Relaxed point defects in GdHoAl6 (P-6m2)

Each is one defect in a periodic cell, named by the atoms that it adds and removes. Nearby atoms may have rearranged, and its site needn't be the most stable one. Unless it was free, the lattice is the bulk crystal's, which may come from another functional.

One interstitial H atom (Al12Gd2HHo2), relaxed in r2SCAN with the lattice free:
17
Lattice="6.2555 0.0395 0 -3.0938 5.4842 4.5512 12.4431 -10.9288 0" pbc="T T T"
Al 15.57 -10.654 0.005
Al 14.168 -8.289 0.003
Gd 9.368 -5.504 0.122
Al 15.516 -7.665 2.265
Ho 12.394 -7.206 2.265
H 10.225 -5.967 2.265
Al 7.544 -4.37 2.265
Al 11.166 -4.259 2.265
Al 6.237 -1.948 2.265
Ho 9.344 -1.766 2.265
Al 1.669 0.965 2.265
Al 4.545 1 2.265
Gd 9.368 -5.504 4.407
Al 7.595 -2.857 4.543
Al 3.127 0.275 4.524
Al 1.725 2.64 4.526
Al 4.502 2.627 4.537
